Relaxed surfaces of Ir9Al8Hg (P4/nmm)

Miller indices refer to the conventional cell with roughly a = 3.0 Å, c = 56.0 Å. A slab's termination, or an adsorbate's site, needn't be the most stable one. Unless it was free, the lattice is the bulk crystal's, which may come from another functional.

A (001) slab (16 Al, 2 Hg and 18 Ir atoms), relaxed in RPBE:
36
Lattice="3.0217 0 0 0 3.0217 0 0 0 68.8139" pbc="T T F"
Hg 2.266 2.266 7.162
Ir 0.755 0.755 9.26
Al 2.266 2.266 10.618
Ir 0.755 0.755 12.245
Al 2.266 2.266 13.701
Ir 0.755 0.755 15.261
Al 2.266 2.266 16.759
Ir 0.755 0.755 18.291
Al 2.266 2.266 19.804
Ir 0.755 0.755 21.325
Al 2.266 2.266 22.846
Ir 0.755 0.755 24.359
Al 2.266 2.266 25.89
Ir 0.755 0.755 27.39
Al 2.266 2.266 28.944
Ir 0.755 0.755 30.408
Al 2.266 2.266 32.018
Ir 0.755 0.755 33.412
Ir 2.266 2.266 35.402
Al 0.755 0.755 36.796
Ir 2.266 2.266 38.406
Al 0.755 0.755 39.87
Ir 2.266 2.266 41.424
Al 0.755 0.755 42.924
Ir 2.266 2.266 44.455
Al 0.755 0.755 45.968
Ir 2.266 2.266 47.489
Al 0.755 0.755 49.01
Ir 2.266 2.266 50.522
Al 0.755 0.755 52.055
Ir 2.266 2.266 53.552
Al 0.755 0.755 55.113
Ir 2.266 2.266 56.569
Al 0.755 0.755 58.196
Ir 2.266 2.266 59.554
Hg 0.755 0.755 61.652

A (001) slab with O added as an adsorbate (64 Al, 8 Hg, 72 Ir and 1 O atoms), relaxed in RPBE with the first 136 atoms held:
145
Lattice="6.0434 0 0 0 6.0434 0 0 0 68.8139" pbc="T T F"
Hg 2.266 2.266 5.912
Hg 5.288 2.266 5.912
Hg 2.266 5.288 5.912
Hg 5.288 5.288 5.912
Ir 0.755 0.755 8.01
Ir 3.777 0.755 8.01
Ir 0.755 3.777 8.01
Ir 3.777 3.777 8.01
Al 2.266 2.266 9.368
Al 5.288 2.266 9.368
Al 2.266 5.288 9.368
Al 5.288 5.288 9.368
Ir 0.755 0.755 10.995
Ir 3.777 0.755 10.995
Ir 0.755 3.777 10.995
Ir 3.777 3.777 10.995
Al 2.266 2.266 12.451
Al 5.288 2.266 12.451
Al 2.266 5.288 12.451
Al 5.288 5.288 12.451
Ir 0.755 0.755 14.011
Ir 3.777 0.755 14.011
Ir 0.755 3.777 14.011
Ir 3.777 3.777 14.011
Al 2.266 2.266 15.509
Al 5.288 2.266 15.509
Al 2.266 5.288 15.509
Al 5.288 5.288 15.509
Ir 0.755 0.755 17.041
Ir 3.777 0.755 17.041
Ir 0.755 3.777 17.041
Ir 3.777 3.777 17.041
Al 2.266 2.266 18.554
Al 5.288 2.266 18.554
Al 2.266 5.288 18.554
Al 5.288 5.288 18.554
Ir 0.755 0.755 20.075
Ir 3.777 0.755 20.075
Ir 0.755 3.777 20.075
Ir 3.777 3.777 20.075
Al 2.266 2.266 21.596
Al 5.288 2.266 21.596
Al 2.266 5.288 21.596
Al 5.288 5.288 21.596
Ir 0.755 0.755 23.109
Ir 3.777 0.755 23.109
Ir 0.755 3.777 23.109
Ir 3.777 3.777 23.109
Al 2.266 2.266 24.64
Al 5.288 2.266 24.64
Al 2.266 5.288 24.64
Al 5.288 5.288 24.64
Ir 0.755 0.755 26.14
Ir 3.777 0.755 26.14
Ir 0.755 3.777 26.14
Ir 3.777 3.777 26.14
Al 2.266 2.266 27.694
Al 5.288 2.266 27.694
Al 2.266 5.288 27.694
Al 5.288 5.288 27.694
Ir 0.755 0.755 29.158
Ir 3.777 0.755 29.158
Ir 0.755 3.777 29.158
Ir 3.777 3.777 29.158
Al 2.266 2.266 30.768
Al 5.288 2.266 30.768
Al 2.266 5.288 30.768
Al 5.288 5.288 30.768
Ir 0.755 0.755 32.162
Ir 3.777 0.755 32.162
Ir 0.755 3.777 32.162
Ir 3.777 3.777 32.162
Ir 2.266 2.266 34.152
Ir 5.288 2.266 34.152
Ir 2.266 5.288 34.152
Ir 5.288 5.288 34.152
Al 0.755 0.755 35.546
Al 3.777 0.755 35.546
Al 0.755 3.777 35.546
Al 3.777 3.777 35.546
Ir 2.266 2.266 37.156
Ir 5.288 2.266 37.156
Ir 2.266 5.288 37.156
Ir 5.288 5.288 37.156
Al 0.755 0.755 38.62
Al 3.777 0.755 38.62
Al 0.755 3.777 38.62
Al 3.777 3.777 38.62
Ir 2.266 2.266 40.174
Ir 5.288 2.266 40.174
Ir 2.266 5.288 40.174
Ir 5.288 5.288 40.174
Al 0.755 0.755 41.674
Al 3.777 0.755 41.674
Al 0.755 3.777 41.674
Al 3.777 3.777 41.674
Ir 2.266 2.266 43.205
Ir 5.288 2.266 43.205
Ir 2.266 5.288 43.205
Ir 5.288 5.288 43.205
Al 0.755 0.755 44.718
Al 3.777 0.755 44.718
Al 0.755 3.777 44.718
Al 3.777 3.777 44.718
Ir 2.266 2.266 46.239
Ir 5.288 2.266 46.239
Ir 2.266 5.288 46.239
Ir 5.288 5.288 46.239
Al 0.755 0.755 47.76
Al 3.777 0.755 47.76
Al 0.755 3.777 47.76
Al 3.777 3.777 47.76
Ir 2.266 2.266 49.272
Ir 5.288 2.266 49.272
Ir 2.266 5.288 49.272
Ir 5.288 5.288 49.272
Al 0.755 0.755 50.805
Al 3.777 0.755 50.805
Al 0.755 3.777 50.805
Al 3.777 3.777 50.805
Ir 2.266 2.266 52.302
Ir 5.288 2.266 52.302
Ir 2.266 5.288 52.302
Ir 5.288 5.288 52.302
Al 0.755 0.755 53.863
Al 3.777 0.755 53.863
Al 0.755 3.777 53.863
Al 3.777 3.777 53.863
Ir 2.266 2.266 55.319
Ir 5.288 2.266 55.319
Ir 2.266 5.288 55.319
Ir 5.288 5.288 55.319
Al 0.755 0.755 56.946
Al 3.777 0.755 56.946
Al 0.755 3.777 56.946
Al 3.777 3.777 56.946
Ir 5.283 5.283 58.242
Ir 2.243 2.243 58.296
Ir 5.293 2.276 58.324
Ir 2.276 5.293 58.324
Hg 3.602 3.602 60.343
Hg 3.978 0.541 60.45
Hg 0.541 3.978 60.45
Hg 1.078 1.078 60.482
O 5.837 5.837 61.663

A (001) slab with O added as an adsorbate (64 Al, 8 Hg, 72 Ir and 1 O atoms), relaxed in RPBE with the first 136 atoms held:
145
Lattice="6.0434 0 0 0 6.0434 0 0 0 68.8139" pbc="T T F"
Hg 2.266 2.266 5.912
Hg 5.288 2.266 5.912
Hg 2.266 5.288 5.912
Hg 5.288 5.288 5.912
Ir 0.755 0.755 8.01
Ir 3.777 0.755 8.01
Ir 0.755 3.777 8.01
Ir 3.777 3.777 8.01
Al 2.266 2.266 9.368
Al 5.288 2.266 9.368
Al 2.266 5.288 9.368
Al 5.288 5.288 9.368
Ir 0.755 0.755 10.995
Ir 3.777 0.755 10.995
Ir 0.755 3.777 10.995
Ir 3.777 3.777 10.995
Al 2.266 2.266 12.451
Al 5.288 2.266 12.451
Al 2.266 5.288 12.451
Al 5.288 5.288 12.451
Ir 0.755 0.755 14.011
Ir 3.777 0.755 14.011
Ir 0.755 3.777 14.011
Ir 3.777 3.777 14.011
Al 2.266 2.266 15.509
Al 5.288 2.266 15.509
Al 2.266 5.288 15.509
Al 5.288 5.288 15.509
Ir 0.755 0.755 17.041
Ir 3.777 0.755 17.041
Ir 0.755 3.777 17.041
Ir 3.777 3.777 17.041
Al 2.266 2.266 18.554
Al 5.288 2.266 18.554
Al 2.266 5.288 18.554
Al 5.288 5.288 18.554
Ir 0.755 0.755 20.075
Ir 3.777 0.755 20.075
Ir 0.755 3.777 20.075
Ir 3.777 3.777 20.075
Al 2.266 2.266 21.596
Al 5.288 2.266 21.596
Al 2.266 5.288 21.596
Al 5.288 5.288 21.596
Ir 0.755 0.755 23.109
Ir 3.777 0.755 23.109
Ir 0.755 3.777 23.109
Ir 3.777 3.777 23.109
Al 2.266 2.266 24.64
Al 5.288 2.266 24.64
Al 2.266 5.288 24.64
Al 5.288 5.288 24.64
Ir 0.755 0.755 26.14
Ir 3.777 0.755 26.14
Ir 0.755 3.777 26.14
Ir 3.777 3.777 26.14
Al 2.266 2.266 27.694
Al 5.288 2.266 27.694
Al 2.266 5.288 27.694
Al 5.288 5.288 27.694
Ir 0.755 0.755 29.158
Ir 3.777 0.755 29.158
Ir 0.755 3.777 29.158
Ir 3.777 3.777 29.158
Al 2.266 2.266 30.768
Al 5.288 2.266 30.768
Al 2.266 5.288 30.768
Al 5.288 5.288 30.768
Ir 0.755 0.755 32.162
Ir 3.777 0.755 32.162
Ir 0.755 3.777 32.162
Ir 3.777 3.777 32.162
Ir 2.266 2.266 34.152
Ir 5.288 2.266 34.152
Ir 2.266 5.288 34.152
Ir 5.288 5.288 34.152
Al 0.755 0.755 35.546
Al 3.777 0.755 35.546
Al 0.755 3.777 35.546
Al 3.777 3.777 35.546
Ir 2.266 2.266 37.156
Ir 5.288 2.266 37.156
Ir 2.266 5.288 37.156
Ir 5.288 5.288 37.156
Al 0.755 0.755 38.62
Al 3.777 0.755 38.62
Al 0.755 3.777 38.62
Al 3.777 3.777 38.62
Ir 2.266 2.266 40.174
Ir 5.288 2.266 40.174
Ir 2.266 5.288 40.174
Ir 5.288 5.288 40.174
Al 0.755 0.755 41.674
Al 3.777 0.755 41.674
Al 0.755 3.777 41.674
Al 3.777 3.777 41.674
Ir 2.266 2.266 43.205
Ir 5.288 2.266 43.205
Ir 2.266 5.288 43.205
Ir 5.288 5.288 43.205
Al 0.755 0.755 44.718
Al 3.777 0.755 44.718
Al 0.755 3.777 44.718
Al 3.777 3.777 44.718
Ir 2.266 2.266 46.239
Ir 5.288 2.266 46.239
Ir 2.266 5.288 46.239
Ir 5.288 5.288 46.239
Al 0.755 0.755 47.76
Al 3.777 0.755 47.76
Al 0.755 3.777 47.76
Al 3.777 3.777 47.76
Ir 2.266 2.266 49.272
Ir 5.288 2.266 49.272
Ir 2.266 5.288 49.272
Ir 5.288 5.288 49.272
Al 0.755 0.755 50.805
Al 3.777 0.755 50.805
Al 0.755 3.777 50.805
Al 3.777 3.777 50.805
Ir 2.266 2.266 52.302
Ir 5.288 2.266 52.302
Ir 2.266 5.288 52.302
Ir 5.288 5.288 52.302
Al 0.755 0.755 53.863
Al 3.777 0.755 53.863
Al 0.755 3.777 53.863
Al 3.777 3.777 53.863
Ir 2.266 2.266 55.319
Ir 5.288 2.266 55.319
Ir 2.266 5.288 55.319
Ir 5.288 5.288 55.319
Al 0.755 0.755 56.946
Al 3.777 0.755 56.946
Al 0.755 3.777 56.946
Al 3.777 3.777 56.946
Ir 2.233 2.266 58.323
Ir 5.321 2.266 58.323
Ir 2.273 5.288 58.277
Ir 5.281 5.288 58.277
Hg 3.777 0.746 60.308
Hg 3.777 3.787 60.308
Hg 0.755 0.835 60.465
Hg 0.755 3.698 60.465
O 0.755 5.288 61.868

A (001) slab (64 Al, 8 Hg and 72 Ir atoms), relaxed in RPBE with the first 136 atoms held:
144
Lattice="6.0434 0 0 0 6.0434 0 0 0 68.8139" pbc="T T F"
Hg 2.266 2.266 5.912
Hg 5.288 2.266 5.912
Hg 2.266 5.288 5.912
Hg 5.288 5.288 5.912
Ir 0.755 0.755 8.01
Ir 3.777 0.755 8.01
Ir 0.755 3.777 8.01
Ir 3.777 3.777 8.01
Al 2.266 2.266 9.368
Al 5.288 2.266 9.368
Al 2.266 5.288 9.368
Al 5.288 5.288 9.368
Ir 0.755 0.755 10.995
Ir 3.777 0.755 10.995
Ir 0.755 3.777 10.995
Ir 3.777 3.777 10.995
Al 2.266 2.266 12.451
Al 5.288 2.266 12.451
Al 2.266 5.288 12.451
Al 5.288 5.288 12.451
Ir 0.755 0.755 14.011
Ir 3.777 0.755 14.011
Ir 0.755 3.777 14.011
Ir 3.777 3.777 14.011
Al 2.266 2.266 15.509
Al 5.288 2.266 15.509
Al 2.266 5.288 15.509
Al 5.288 5.288 15.509
Ir 0.755 0.755 17.041
Ir 3.777 0.755 17.041
Ir 0.755 3.777 17.041
Ir 3.777 3.777 17.041
Al 2.266 2.266 18.554
Al 5.288 2.266 18.554
Al 2.266 5.288 18.554
Al 5.288 5.288 18.554
Ir 0.755 0.755 20.075
Ir 3.777 0.755 20.075
Ir 0.755 3.777 20.075
Ir 3.777 3.777 20.075
Al 2.266 2.266 21.596
Al 5.288 2.266 21.596
Al 2.266 5.288 21.596
Al 5.288 5.288 21.596
Ir 0.755 0.755 23.109
Ir 3.777 0.755 23.109
Ir 0.755 3.777 23.109
Ir 3.777 3.777 23.109
Al 2.266 2.266 24.64
Al 5.288 2.266 24.64
Al 2.266 5.288 24.64
Al 5.288 5.288 24.64
Ir 0.755 0.755 26.14
Ir 3.777 0.755 26.14
Ir 0.755 3.777 26.14
Ir 3.777 3.777 26.14
Al 2.266 2.266 27.694
Al 5.288 2.266 27.694
Al 2.266 5.288 27.694
Al 5.288 5.288 27.694
Ir 0.755 0.755 29.158
Ir 3.777 0.755 29.158
Ir 0.755 3.777 29.158
Ir 3.777 3.777 29.158
Al 2.266 2.266 30.768
Al 5.288 2.266 30.768
Al 2.266 5.288 30.768
Al 5.288 5.288 30.768
Ir 0.755 0.755 32.162
Ir 3.777 0.755 32.162
Ir 0.755 3.777 32.162
Ir 3.777 3.777 32.162
Ir 2.266 2.266 34.152
Ir 5.288 2.266 34.152
Ir 2.266 5.288 34.152
Ir 5.288 5.288 34.152
Al 0.755 0.755 35.546
Al 3.777 0.755 35.546
Al 0.755 3.777 35.546
Al 3.777 3.777 35.546
Ir 2.266 2.266 37.156
Ir 5.288 2.266 37.156
Ir 2.266 5.288 37.156
Ir 5.288 5.288 37.156
Al 0.755 0.755 38.62
Al 3.777 0.755 38.62
Al 0.755 3.777 38.62
Al 3.777 3.777 38.62
Ir 2.266 2.266 40.174
Ir 5.288 2.266 40.174
Ir 2.266 5.288 40.174
Ir 5.288 5.288 40.174
Al 0.755 0.755 41.674
Al 3.777 0.755 41.674
Al 0.755 3.777 41.674
Al 3.777 3.777 41.674
Ir 2.266 2.266 43.205
Ir 5.288 2.266 43.205
Ir 2.266 5.288 43.205
Ir 5.288 5.288 43.205
Al 0.755 0.755 44.718
Al 3.777 0.755 44.718
Al 0.755 3.777 44.718
Al 3.777 3.777 44.718
Ir 2.266 2.266 46.239
Ir 5.288 2.266 46.239
Ir 2.266 5.288 46.239
Ir 5.288 5.288 46.239
Al 0.755 0.755 47.76
Al 3.777 0.755 47.76
Al 0.755 3.777 47.76
Al 3.777 3.777 47.76
Ir 2.266 2.266 49.272
Ir 5.288 2.266 49.272
Ir 2.266 5.288 49.272
Ir 5.288 5.288 49.272
Al 0.755 0.755 50.805
Al 3.777 0.755 50.805
Al 0.755 3.777 50.805
Al 3.777 3.777 50.805
Ir 2.266 2.266 52.302
Ir 5.288 2.266 52.302
Ir 2.266 5.288 52.302
Ir 5.288 5.288 52.302
Al 0.755 0.755 53.863
Al 3.777 0.755 53.863
Al 0.755 3.777 53.863
Al 3.777 3.777 53.863
Ir 2.266 2.266 55.319
Ir 5.288 2.266 55.319
Ir 2.266 5.288 55.319
Ir 5.288 5.288 55.319
Al 0.755 0.755 56.946
Al 3.777 0.755 56.946
Al 0.755 3.777 56.946
Al 3.777 3.777 56.946
Ir 2.266 2.261 58.288
Ir 5.288 2.261 58.287
Ir 2.266 5.294 58.29
Ir 5.288 5.292 58.29
Hg 0.755 0.746 60.345
Hg 3.778 0.746 60.345
Hg 2.266 3.767 60.75
Hg 5.288 3.767 60.744

A (001) slab with O2H added as an adsorbate (64 Al, 1 H, 8 Hg, 72 Ir and 2 O atoms), relaxed in RPBE with the first 136 atoms held:
147
Lattice="6.0434 0 0 0 6.0434 0 0 0 68.8139" pbc="T T F"
Hg 2.266 2.266 5.912
Hg 5.288 2.266 5.912
Hg 2.266 5.288 5.912
Hg 5.288 5.288 5.912
Ir 0.755 0.755 8.01
Ir 3.777 0.755 8.01
Ir 0.755 3.777 8.01
Ir 3.777 3.777 8.01
Al 2.266 2.266 9.368
Al 5.288 2.266 9.368
Al 2.266 5.288 9.368
Al 5.288 5.288 9.368
Ir 0.755 0.755 10.995
Ir 3.777 0.755 10.995
Ir 0.755 3.777 10.995
Ir 3.777 3.777 10.995
Al 2.266 2.266 12.451
Al 5.288 2.266 12.451
Al 2.266 5.288 12.451
Al 5.288 5.288 12.451
Ir 0.755 0.755 14.011
Ir 3.777 0.755 14.011
Ir 0.755 3.777 14.011
Ir 3.777 3.777 14.011
Al 2.266 2.266 15.509
Al 5.288 2.266 15.509
Al 2.266 5.288 15.509
Al 5.288 5.288 15.509
Ir 0.755 0.755 17.041
Ir 3.777 0.755 17.041
Ir 0.755 3.777 17.041
Ir 3.777 3.777 17.041
Al 2.266 2.266 18.554
Al 5.288 2.266 18.554
Al 2.266 5.288 18.554
Al 5.288 5.288 18.554
Ir 0.755 0.755 20.075
Ir 3.777 0.755 20.075
Ir 0.755 3.777 20.075
Ir 3.777 3.777 20.075
Al 2.266 2.266 21.596
Al 5.288 2.266 21.596
Al 2.266 5.288 21.596
Al 5.288 5.288 21.596
Ir 0.755 0.755 23.109
Ir 3.777 0.755 23.109
Ir 0.755 3.777 23.109
Ir 3.777 3.777 23.109
Al 2.266 2.266 24.64
Al 5.288 2.266 24.64
Al 2.266 5.288 24.64
Al 5.288 5.288 24.64
Ir 0.755 0.755 26.14
Ir 3.777 0.755 26.14
Ir 0.755 3.777 26.14
Ir 3.777 3.777 26.14
Al 2.266 2.266 27.694
Al 5.288 2.266 27.694
Al 2.266 5.288 27.694
Al 5.288 5.288 27.694
Ir 0.755 0.755 29.158
Ir 3.777 0.755 29.158
Ir 0.755 3.777 29.158
Ir 3.777 3.777 29.158
Al 2.266 2.266 30.768
Al 5.288 2.266 30.768
Al 2.266 5.288 30.768
Al 5.288 5.288 30.768
Ir 0.755 0.755 32.162
Ir 3.777 0.755 32.162
Ir 0.755 3.777 32.162
Ir 3.777 3.777 32.162
Ir 2.266 2.266 34.152
Ir 5.288 2.266 34.152
Ir 2.266 5.288 34.152
Ir 5.288 5.288 34.152
Al 0.755 0.755 35.546
Al 3.777 0.755 35.546
Al 0.755 3.777 35.546
Al 3.777 3.777 35.546
Ir 2.266 2.266 37.156
Ir 5.288 2.266 37.156
Ir 2.266 5.288 37.156
Ir 5.288 5.288 37.156
Al 0.755 0.755 38.62
Al 3.777 0.755 38.62
Al 0.755 3.777 38.62
Al 3.777 3.777 38.62
Ir 2.266 2.266 40.174
Ir 5.288 2.266 40.174
Ir 2.266 5.288 40.174
Ir 5.288 5.288 40.174
Al 0.755 0.755 41.674
Al 3.777 0.755 41.674
Al 0.755 3.777 41.674
Al 3.777 3.777 41.674
Ir 2.266 2.266 43.205
Ir 5.288 2.266 43.205
Ir 2.266 5.288 43.205
Ir 5.288 5.288 43.205
Al 0.755 0.755 44.718
Al 3.777 0.755 44.718
Al 0.755 3.777 44.718
Al 3.777 3.777 44.718
Ir 2.266 2.266 46.239
Ir 5.288 2.266 46.239
Ir 2.266 5.288 46.239
Ir 5.288 5.288 46.239
Al 0.755 0.755 47.76
Al 3.777 0.755 47.76
Al 0.755 3.777 47.76
Al 3.777 3.777 47.76
Ir 2.266 2.266 49.272
Ir 5.288 2.266 49.272
Ir 2.266 5.288 49.272
Ir 5.288 5.288 49.272
Al 0.755 0.755 50.805
Al 3.777 0.755 50.805
Al 0.755 3.777 50.805
Al 3.777 3.777 50.805
Ir 2.266 2.266 52.302
Ir 5.288 2.266 52.302
Ir 2.266 5.288 52.302
Ir 5.288 5.288 52.302
Al 0.755 0.755 53.863
Al 3.777 0.755 53.863
Al 0.755 3.777 53.863
Al 3.777 3.777 53.863
Ir 2.266 2.266 55.319
Ir 5.288 2.266 55.319
Ir 2.266 5.288 55.319
Ir 5.288 5.288 55.319
Al 0.755 0.755 56.946
Al 3.777 0.755 56.946
Al 0.755 3.777 56.946
Al 3.777 3.777 56.946
Ir 2.266 2.253 58.3
Ir 5.288 2.255 58.299
Ir 2.266 5.307 58.309
Ir 5.288 5.297 58.3
Hg 0.749 3.77 60.312
Hg 3.783 3.77 60.312
Hg 0.798 0.746 60.4
Hg 3.737 0.747 60.4
O 5.29 0.953 62.231
O 5.293 5.871 63.184
H 5.286 0.329 64.022
